Relaxed structures from a DFT study of MeOH adsorbed on bare CoSi2(111), ending in a Si-Co-Si trilayer

They can include metastable forms and reference structures, such as a clean host or a free molecule. Learned potentials proposed many of the starting structures, and made any amorphous part.

A slab (CCo27H4OSi54), relaxed in r2SCAN+rVV10 with the first 27 atoms held:
87
Lattice="11.2586 0 0 -5.6293 9.7502 0 0 0 25" pbc="T T F"
Si 0 0 5
Si 3.753 0 5
Si 7.506 0 5
Si -1.876 3.25 5
Si 1.876 3.25 5
Si 5.629 3.25 5
Si -3.753 6.5 5
Si 0 6.5 5
Si 3.753 6.5 5
Co 0 2.167 5.766
Co 3.753 2.167 5.766
Co 7.506 2.167 5.766
Co -1.876 5.417 5.766
Co 1.876 5.417 5.766
Co 5.629 5.417 5.766
Co -3.753 8.667 5.766
Co 0 8.667 5.766
Co 3.753 8.667 5.766
Si 1.876 1.083 6.532
Si 5.629 1.083 6.532
Si 9.382 1.083 6.532
Si 0 4.333 6.532
Si 3.753 4.333 6.532
Si 7.506 4.333 6.532
Si -1.876 7.583 6.532
Si 1.876 7.583 6.532
Si 5.629 7.583 6.532
Si 0.001 2.15 8.042
Si 3.76 2.15 8.042
Si 7.51 2.163 8.041
Si -1.883 5.418 8.042
Si 5.646 5.419 8.042
Si -3.751 8.668 8.032
Si -0.005 8.673 8.04
Si 3.767 8.673 8.041
Si 1.883 5.412 8.051
Co 1.881 1.069 8.839
Co -0.001 4.324 8.84
Co 3.766 4.324 8.842
Co -1.886 7.59 8.835
Co 1.883 7.59 8.839
Co 5.645 7.588 8.838
Co 5.637 1.079 8.855
Co 9.385 1.08 8.855
Co 7.511 4.329 8.853
Si 3.757 0 9.645
Si 7.511 0.005 9.65
Si 1.881 3.242 9.584
Si 5.644 3.241 9.647
Si 9.38 3.242 9.644
Si -3.749 6.497 9.642
Si -0.002 6.501 9.562
Si 3.762 6.501 9.571
Si -5.625 9.749 9.646
Si 1.885 1.064 11.131
Si 9.391 1.077 11.149
Si -0.007 4.318 11.145
Si 3.789 4.311 11.143
Si 7.517 4.327 11.147
Si -1.893 7.596 11.125
Si 1.885 7.596 11.143
Si 5.655 7.59 11.13
Si 5.64 1.076 11.15
Co -0.008 6.505 11.829
Co 3.765 6.492 11.844
Co -1.868 3.244 11.949
Co 1.891 3.247 11.863
Co -3.747 6.501 11.943
Co -5.617 9.746 11.946
Co -1.874 9.748 11.946
Co 5.644 3.24 11.954
Co 1.885 9.743 11.957
Si 1.868 5.415 12.482
Si 0.019 2.168 12.572
Si 3.748 2.167 12.577
Si 7.516 2.162 12.607
Si -1.865 5.425 12.56
Si 5.63 5.422 12.562
Si -0.005 8.65 12.571
Si -3.747 8.665 12.612
Si 3.767 8.65 12.566
O 1.652 5.596 14.368
H 1.166 6.427 14.517
H 3.233 4.474 15.009
H 3.47 6.237 15.191
C 2.766 5.413 15.297
H 2.351 5.348 16.3

A slab (CCo27H4OSi54), relaxed in r2SCAN+rVV10 with the first 27 atoms held:
87
Lattice="11.2586 0 0 -5.6293 9.7502 0 0 0 25" pbc="T T F"
Si 0 0 5
Si 3.753 0 5
Si 7.506 0 5
Si -1.876 3.25 5
Si 1.876 3.25 5
Si 5.629 3.25 5
Si -3.753 6.5 5
Si 0 6.5 5
Si 3.753 6.5 5
Co 0 2.167 5.766
Co 3.753 2.167 5.766
Co 7.506 2.167 5.766
Co -1.876 5.417 5.766
Co 1.876 5.417 5.766
Co 5.629 5.417 5.766
Co -3.753 8.667 5.766
Co 0 8.667 5.766
Co 3.753 8.667 5.766
Si 1.876 1.083 6.532
Si 5.629 1.083 6.532
Si 9.382 1.083 6.532
Si 0 4.333 6.532
Si 3.753 4.333 6.532
Si 7.506 4.333 6.532
Si -1.876 7.583 6.532
Si 1.876 7.583 6.532
Si 5.629 7.583 6.532
Si 0 2.163 8.033
Si 3.749 2.173 8.042
Si 7.522 2.172 8.041
Si -1.873 5.402 8.04
Si 1.882 5.404 8.042
Si 5.636 5.413 8.041
Si -3.761 8.665 8.042
Si 3.769 8.668 8.042
Si 0.008 8.665 8.051
Co 1.869 1.086 8.836
Co 5.637 1.09 8.841
Co 9.395 1.084 8.838
Co 0.003 4.317 8.839
Co -1.878 7.577 8.841
Co 1.89 7.579 8.843
Co 3.759 4.332 8.852
Co 7.513 4.332 8.855
Co 5.635 7.577 8.853
Si 3.753 0 9.56
Si 7.515 -0.001 9.595
Si -1.873 3.243 9.647
Si 1.882 3.247 9.638
Si 5.636 3.258 9.643
Si 0.006 6.492 9.574
Si 3.765 6.494 9.646
Si 7.504 6.493 9.647
Si -5.627 9.745 9.641
Si 1.868 1.086 11.127
Si 5.646 1.108 11.142
Si 9.4 1.082 11.129
Si 0.007 4.297 11.129
Si 3.764 4.33 11.146
Si 7.52 4.328 11.149
Si -1.876 7.563 11.145
Si 1.901 7.566 11.145
Si 5.64 7.575 11.146
Co 0.01 6.477 11.846
Co -1.867 9.748 11.83
Co -1.868 3.237 11.948
Co 1.883 3.239 11.937
Co 5.641 3.253 11.949
Co -5.622 9.749 11.94
Co 1.883 9.745 11.88
Co -3.742 6.495 11.953
Co 3.764 6.496 11.951
Si 0.012 8.669 12.492
Si 0.005 2.162 12.609
Si 3.757 2.154 12.555
Si 7.514 2.15 12.582
Si -1.855 5.406 12.578
Si 1.873 5.407 12.563
Si 5.635 5.416 12.606
Si -3.742 8.676 12.555
Si 3.755 8.673 12.57
H -0.615 7.485 14.403
O -0.179 8.361 14.395
H 1.676 7.54 14.929
H 1.469 9.299 15.162
C 0.999 8.327 15.262
H 0.65 8.157 16.277

A slab (CCo27H4OSi54), relaxed in r2SCAN+rVV10 with the first 27 atoms held:
87
Lattice="11.2586 0 0 -5.6293 9.7502 0 0 0 25" pbc="T T F"
Si 0 0 5
Si 3.753 0 5
Si 7.506 0 5
Si -1.876 3.25 5
Si 1.876 3.25 5
Si 5.629 3.25 5
Si -3.753 6.5 5
Si 0 6.5 5
Si 3.753 6.5 5
Co 0 2.167 5.766
Co 3.753 2.167 5.766
Co 7.506 2.167 5.766
Co -1.876 5.417 5.766
Co 1.876 5.417 5.766
Co 5.629 5.417 5.766
Co -3.753 8.667 5.766
Co 0 8.667 5.766
Co 3.753 8.667 5.766
Si 1.876 1.083 6.532
Si 5.629 1.083 6.532
Si 9.382 1.083 6.532
Si 0 4.333 6.532
Si 3.753 4.333 6.532
Si 7.506 4.333 6.532
Si -1.876 7.583 6.532
Si 1.876 7.583 6.532
Si 5.629 7.583 6.532
Si 0 2.163 8.033
Si 3.749 2.173 8.042
Si 7.522 2.173 8.041
Si -1.873 5.402 8.04
Si 1.882 5.404 8.042
Si 5.636 5.413 8.041
Si -3.761 8.666 8.042
Si 3.768 8.668 8.042
Si 0.008 8.666 8.051
Co 1.869 1.086 8.836
Co 5.637 1.091 8.841
Co 9.395 1.085 8.838
Co 0.003 4.317 8.839
Co -1.878 7.577 8.841
Co 1.889 7.579 8.843
Co 3.759 4.332 8.852
Co 7.513 4.332 8.854
Co 5.634 7.577 8.853
Si 3.753 0 9.561
Si 7.515 -0.001 9.595
Si -1.873 3.244 9.646
Si 1.882 3.248 9.638
Si 5.636 3.259 9.643
Si 0.006 6.492 9.575
Si 3.765 6.494 9.646
Si 7.504 6.494 9.646
Si -5.627 9.746 9.641
Si 1.868 1.087 11.127
Si 5.646 1.109 11.141
Si 9.4 1.083 11.129
Si 0.007 4.298 11.129
Si 3.764 4.331 11.147
Si 7.519 4.329 11.149
Si -1.876 7.564 11.145
Si 1.901 7.567 11.145
Si 5.64 7.576 11.146
Co 0.009 6.478 11.846
Co -1.867 9.749 11.831
Co 0.007 -0.001 11.94
Co -1.868 3.238 11.948
Co 1.883 3.24 11.937
Co 5.641 3.254 11.949
Co 1.882 9.746 11.88
Co -3.742 6.496 11.952
Co 3.764 6.497 11.952
Si 0.012 8.67 12.492
Si 0.005 2.163 12.609
Si 3.757 2.155 12.555
Si 7.514 2.151 12.581
Si -1.855 5.406 12.578
Si 1.873 5.408 12.564
Si 5.635 5.417 12.606
Si -3.742 8.676 12.555
Si 3.755 8.674 12.569
H -0.575 7.455 14.395
O -0.174 8.348 14.394
H 1.708 7.593 14.936
H 1.437 9.343 15.171
C 1.001 8.354 15.267
H 0.653 8.17 16.28

A slab (CCo27H4OSi54), relaxed in r2SCAN+rVV10 with the first 27 atoms held:
87
Lattice="11.2586 0 0 -5.6293 9.7502 0 0 0 25" pbc="T T F"
Si 0 0 5
Si 3.753 0 5
Si 7.506 0 5
Si -1.876 3.25 5
Si 1.876 3.25 5
Si 5.629 3.25 5
Si -3.753 6.5 5
Si 0 6.5 5
Si 3.753 6.5 5
Co 0 2.167 5.766
Co 3.753 2.167 5.766
Co 7.506 2.167 5.766
Co -1.876 5.417 5.766
Co 1.876 5.417 5.766
Co 5.629 5.417 5.766
Co -3.753 8.667 5.766
Co 0 8.667 5.766
Co 3.753 8.667 5.766
Si 1.876 1.083 6.532
Si 5.629 1.083 6.532
Si 9.382 1.083 6.532
Si 0 4.333 6.532
Si 3.753 4.333 6.532
Si 7.506 4.333 6.532
Si -1.876 7.583 6.532
Si 1.876 7.583 6.532
Si 5.629 7.583 6.532
Si -0.007 2.166 8.042
Si 7.519 2.168 8.042
Si -1.873 5.418 8.033
Si 1.873 5.424 8.042
Si 5.643 5.421 8.04
Si -3.75 8.649 8.041
Si 0.006 8.652 8.042
Si 3.759 8.663 8.041
Si 3.757 2.16 8.051
Co 1.873 1.072 8.841
Co 5.639 1.074 8.843
Co -0.006 4.338 8.836
Co 3.757 4.337 8.841
Co 7.522 4.338 8.839
Co -1.871 7.571 8.838
Co 9.386 1.078 8.853
Co 1.884 7.582 8.852
Co 5.634 7.577 8.854
Si -1.871 3.246 9.638
Si 1.876 3.249 9.561
Si 5.639 3.249 9.574
Si -3.745 6.5 9.646
Si 0.005 6.5 9.641
Si 3.758 6.504 9.645
Si -1.871 9.742 9.595
Si 1.887 9.742 9.646
Si 5.625 9.739 9.643
Si 1.862 1.055 11.141
Si 5.655 1.071 11.146
Si 9.39 1.075 11.147
Si -0.006 4.338 11.127
Si 3.771 4.342 11.146
Si 7.542 4.345 11.129
Si -1.867 7.566 11.13
Si 1.888 7.577 11.146
Si 5.641 7.573 11.148
Co 1.883 3.24 11.832
Co 5.655 3.254 11.846
Co -1.863 3.249 11.937
Co -3.738 6.498 11.948
Co 0.005 6.493 11.939
Co -1.87 9.746 11.88
Co 5.632 9.738 11.949
Co 3.762 6.493 11.95
Co 1.884 9.742 11.951
Si 3.757 2.155 12.49
Si 0.013 2.169 12.556
Si 7.513 2.174 12.563
Si -1.869 5.414 12.61
Si 1.875 5.401 12.555
Si 5.649 5.403 12.578
Si -3.736 8.666 12.581
Si -0.004 8.66 12.568
Si 3.755 8.662 12.605
O 3.974 2.471 14.386
H 4.58 3.24 14.37
H 5.533 1.179 14.939
H 3.866 0.576 15.158
C 4.523 1.434 15.261
H 4.509 1.827 16.275

A slab (CCo27H4OSi54), relaxed in r2SCAN+rVV10 with the first 27 atoms held:
87
Lattice="11.2586 0 0 -5.6293 9.7502 0 0 0 25" pbc="T T F"
Si 0 0 5
Si 3.753 0 5
Si 7.506 0 5
Si -1.876 3.25 5
Si 1.876 3.25 5
Si 5.629 3.25 5
Si -3.753 6.5 5
Si 0 6.5 5
Si 3.753 6.5 5
Co 0 2.167 5.766
Co 3.753 2.167 5.766
Co 7.506 2.167 5.766
Co -1.876 5.417 5.766
Co 1.876 5.417 5.766
Co 5.629 5.417 5.766
Co -3.753 8.667 5.766
Co 0 8.667 5.766
Co 3.753 8.667 5.766
Si 1.876 1.083 6.532
Si 5.629 1.083 6.532
Si 9.382 1.083 6.532
Si 0 4.333 6.532
Si 3.753 4.333 6.532
Si 7.506 4.333 6.532
Si -1.876 7.583 6.532
Si 1.876 7.583 6.532
Si 5.629 7.583 6.532
Si -0.008 2.166 8.042
Si 7.521 2.168 8.042
Si -1.876 5.413 8.033
Si 1.873 5.423 8.042
Si 5.646 5.423 8.041
Si -3.75 8.652 8.04
Si 0.005 8.654 8.042
Si 3.759 8.663 8.041
Si 3.761 2.165 8.051
Co 1.875 1.077 8.841
Co 5.643 1.079 8.843
Co -0.008 4.336 8.836
Co 3.761 4.341 8.841
Co 7.519 4.335 8.838
Co -1.873 7.567 8.839
Co 9.388 1.077 8.853
Co 1.883 7.582 8.852
Co 5.636 7.582 8.855
Si -1.874 3.246 9.641
Si 5.639 3.249 9.595
Si 1.877 3.25 9.56
Si -3.749 6.494 9.646
Si 0.006 6.497 9.638
Si 3.759 6.509 9.643
Si -1.871 9.742 9.574
Si 1.889 9.744 9.646
Si 5.628 9.743 9.646
Si 1.877 1.064 11.145
Si 5.654 1.066 11.145
Si 9.393 1.076 11.146
Si -0.009 4.337 11.127
Si 7.524 4.333 11.129
Si 3.77 4.358 11.141
Si -1.869 7.547 11.129
Si 1.888 7.58 11.146
Si 5.643 7.579 11.149
Co 1.886 3.248 11.83
Co -1.867 9.727 11.846
Co -1.869 3.249 11.94
Co 5.635 3.245 11.88
Co -3.744 6.487 11.948
Co 0.006 6.489 11.937
Co 3.765 6.503 11.949
Co -5.618 9.745 11.953
Co 1.888 9.746 11.952
Si 3.765 2.17 12.491
Si 0.011 2.176 12.555
Si 7.508 2.173 12.569
Si -1.871 5.412 12.609
Si 1.881 5.404 12.555
Si 5.638 5.401 12.581
Si -3.731 8.656 12.578
Si -0.003 8.658 12.564
Si 3.759 8.667 12.606
H 3.153 0.974 14.399
O 3.575 1.857 14.393
H 5.44 1.063 14.936
H 5.208 2.82 15.162
C 4.75 1.841 15.264
H 4.4 1.671 16.279

A slab (CCo27H4OSi54), relaxed in rev-vdW-DF2 with the first 27 atoms held:
87
Lattice="11.3464 0 0 -5.6732 9.8263 0 0 0 25.195" pbc="T T F"
Si 0 0 5.039
Si 3.782 0 5.039
Si 7.564 0 5.039
Si -1.891 3.275 5.039
Si 1.891 3.275 5.039
Si 5.673 3.275 5.039
Si -3.782 6.551 5.039
Si 0 6.551 5.039
Si 3.782 6.551 5.039
Co 0 2.184 5.811
Co 3.782 2.184 5.811
Co 7.565 2.184 5.811
Co -1.891 5.459 5.811
Co 1.891 5.459 5.811
Co 5.673 5.459 5.811
Co -3.782 8.735 5.811
Co 0 8.735 5.811
Co 3.782 8.735 5.811
Si 1.891 1.091 6.583
Si 5.673 1.091 6.583
Si 9.455 1.091 6.583
Si 0 4.367 6.583
Si 3.782 4.367 6.583
Si 7.564 4.367 6.583
Si -1.891 7.642 6.583
Si 1.891 7.642 6.583
Si 5.673 7.642 6.583
Si 0.001 2.167 8.104
Si 3.788 2.166 8.104
Si 7.568 2.18 8.104
Si -1.899 5.462 8.104
Si 1.897 5.454 8.116
Si 5.689 5.463 8.104
Si -3.781 8.736 8.092
Si -0.006 8.74 8.102
Si 3.796 8.741 8.103
Co 1.895 1.077 8.911
Co 5.679 1.087 8.928
Co 9.458 1.088 8.927
Co -0.003 4.357 8.91
Co 3.797 4.357 8.911
Co 7.569 4.364 8.925
Co 1.897 7.65 8.91
Co 5.689 7.649 8.911
Co -1.903 7.65 8.908
Si 3.785 0 9.734
Si 7.57 0.006 9.735
Si 1.896 3.268 9.674
Si 5.689 3.266 9.733
Si 9.452 3.267 9.73
Si -3.779 6.548 9.732
Si -0.002 6.551 9.65
Si 3.791 6.551 9.661
Si -5.668 9.825 9.735
Si 1.899 1.076 11.225
Si 5.683 1.084 11.244
Si 9.464 1.085 11.242
Si 3.821 4.343 11.228
Si -0.01 4.352 11.233
Si 7.574 4.362 11.24
Si 5.694 7.648 11.224
Si -1.908 7.656 11.219
Si 1.899 7.657 11.231
Co -0.008 6.556 11.935
Co 1.905 3.276 11.971
Co 3.79 6.54 11.953
Co -3.778 6.551 12.05
Co 3.785 0 12.052
Co -1.884 3.269 12.051
Co 5.689 3.265 12.056
Co -5.662 9.823 12.052
Co 1.899 9.821 12.059
Si 1.881 5.458 12.607
Si 0.018 2.188 12.712
Si 3.777 2.188 12.717
Si 7.574 2.179 12.746
Si -1.88 5.466 12.698
Si 5.67 5.463 12.702
Si -3.777 8.734 12.745
Si -0.004 8.717 12.709
Si 3.793 8.717 12.704
O 1.623 5.658 14.545
H 1.121 6.5 14.654
H 3.215 4.576 15.25
H 3.451 6.359 15.332
C 2.741 5.536 15.484
H 2.331 5.527 16.5

A slab (CCo27H4OSi54), relaxed in vdW-DF2 with the first 27 atoms held:
87
Lattice="11.6053 0 0 -5.8027 10.0505 0 0 0 25.77" pbc="T T F"
Si 0 0 5.154
Si 3.869 0 5.154
Si 7.737 0 5.154
Si -1.934 3.35 5.154
Si 1.934 3.35 5.154
Si 5.802 3.35 5.154
Si -3.869 6.7 5.154
Si 0 6.7 5.154
Si 3.869 6.7 5.154
Co 0 2.234 5.944
Co 3.869 2.234 5.944
Co 7.737 2.234 5.944
Co -1.934 5.584 5.944
Co 1.934 5.584 5.944
Co 5.802 5.584 5.944
Co -3.869 8.934 5.944
Co 0 8.934 5.944
Co 3.869 8.934 5.944
Si 1.934 1.116 6.733
Si 5.802 1.116 6.733
Si 9.671 1.116 6.733
Si 0 4.466 6.733
Si 3.869 4.466 6.733
Si 7.737 4.466 6.733
Si -1.934 7.817 6.733
Si 1.934 7.817 6.733
Si 5.802 7.817 6.733
Si 0.004 2.224 8.281
Si 3.873 2.225 8.28
Si 7.742 2.23 8.283
Si -1.931 5.582 8.282
Si 1.942 5.577 8.29
Si 5.811 5.583 8.28
Si -3.867 8.933 8.278
Si 0.002 8.931 8.282
Si 3.878 8.932 8.281
Co 1.938 1.113 9.125
Co 5.807 1.112 9.129
Co 9.676 1.112 9.128
Co 0.004 4.458 9.119
Co 3.879 4.46 9.118
Co 7.742 4.466 9.128
Co -1.936 7.818 9.123
Co 1.942 7.815 9.12
Co 5.809 7.816 9.126
Si 0.004 6.696 9.938
Si -1.932 3.345 9.966
Si 1.94 3.348 9.959
Si 5.811 3.345 9.97
Si -3.866 6.699 9.973
Si 3.873 6.695 9.957
Si -5.797 10.047 9.972
Si -1.932 10.048 9.971
Si 1.939 10.049 9.967
Si 1.944 1.113 11.501
Si 5.814 1.109 11.506
Si 9.682 1.108 11.503
Si 0.001 4.453 11.497
Si 3.895 4.451 11.49
Si 7.748 4.46 11.505
Si -1.933 7.816 11.499
Si 1.944 7.818 11.497
Si 5.812 7.811 11.502
Co 3.875 -0.001 12.328
Co -1.927 3.34 12.323
Co 5.817 3.341 12.329
Co 1.946 3.355 12.316
Co -3.863 6.694 12.33
Co 0.007 6.692 12.286
Co 3.871 6.686 12.313
Co -5.793 10.047 12.329
Co 1.944 10.044 12.325
Si -1.925 5.582 13.042
Si 1.936 5.582 13.026
Si 0.001 8.924 13.041
Si 3.874 8.924 13.046
Si 0.01 2.238 13.054
Si 3.87 2.238 13.055
Si 7.742 2.228 13.06
Si 5.799 5.58 13.053
Si -3.864 8.931 13.057
H 0.741 6.548 15.428
O 1.489 5.931 15.524
H 2.833 7.522 15.915
H 3.371 5.878 16.338
C 2.527 6.564 16.343
H 2.165 6.701 17.362

A slab (CCo27H4OSi54), relaxed in RPBE with the first 27 atoms held:
87
Lattice="11.4353 0 0 -5.7177 9.9033 0 0 0 25.3925" pbc="T T F"
Si 0 0 5.079
Si 3.812 0 5.079
Si 7.624 0 5.079
Si -1.905 3.301 5.079
Si 1.905 3.301 5.079
Si 5.717 3.301 5.079
Si -3.812 6.602 5.079
Si 0 6.602 5.079
Si 3.812 6.602 5.079
Co 0 2.201 5.856
Co 3.812 2.201 5.856
Co 7.624 2.201 5.856
Co -1.906 5.502 5.856
Co 1.905 5.502 5.856
Co 5.717 5.502 5.856
Co -3.812 8.803 5.856
Co 0 8.803 5.856
Co 3.812 8.803 5.856
Si 1.905 1.1 6.635
Si 5.717 1.1 6.635
Si 9.529 1.1 6.635
Si 0 4.401 6.635
Si 3.812 4.401 6.635
Si 7.624 4.401 6.635
Si -1.906 7.702 6.635
Si 1.905 7.702 6.635
Si 5.717 7.702 6.635
Si 0.003 2.186 8.167
Si 3.817 2.187 8.167
Si 7.628 2.198 8.167
Si -1.911 5.504 8.167
Si 1.913 5.498 8.178
Si 5.731 5.505 8.166
Si -3.811 8.802 8.158
Si -0.004 8.805 8.166
Si 3.825 8.806 8.166
Co 1.91 1.088 8.981
Co 5.723 1.095 8.993
Co 9.533 1.096 8.992
Co 0 4.393 8.979
Co 3.826 4.393 8.98
Co 7.629 4.399 8.991
Co -1.914 7.707 8.978
Co 1.913 7.707 8.979
Co 5.73 7.705 8.982
Si 0.001 6.602 9.736
Si 7.629 0.003 9.801
Si 1.912 3.295 9.75
Si 5.731 3.293 9.8
Si 9.529 3.294 9.796
Si -3.808 6.6 9.802
Si 3.819 6.6 9.752
Si -5.712 9.9 9.802
Si -1.902 9.901 9.803
Si 1.915 1.086 11.312
Si 5.728 1.093 11.326
Si 9.539 1.093 11.324
Si -0.004 4.389 11.319
Si 3.845 4.383 11.313
Si 7.634 4.396 11.323
Si -1.915 7.709 11.308
Si 1.915 7.712 11.316
Si 5.733 7.702 11.312
Co 0.001 6.602 12.047
Co -1.898 3.296 12.132
Co 1.919 3.305 12.07
Co 5.733 3.292 12.139
Co -3.807 6.601 12.137
Co 3.813 6.589 12.072
Co -5.707 9.898 12.137
Co -1.902 9.901 12.139
Co 1.914 9.898 12.14
Si 1.9 5.5 12.735
Si 0.015 2.202 12.776
Si 3.81 2.202 12.781
Si 7.633 2.196 12.806
Si -1.894 5.508 12.77
Si 5.716 5.503 12.777
Si -3.806 8.8 12.809
Si -0.001 8.787 12.779
Si 3.82 8.788 12.776
O 1.582 5.66 14.806
H 1.03 6.468 14.861
H 3.324 6.548 15.626
H 3.212 4.755 15.679
C 2.661 5.692 15.802
H 2.208 5.737 16.8
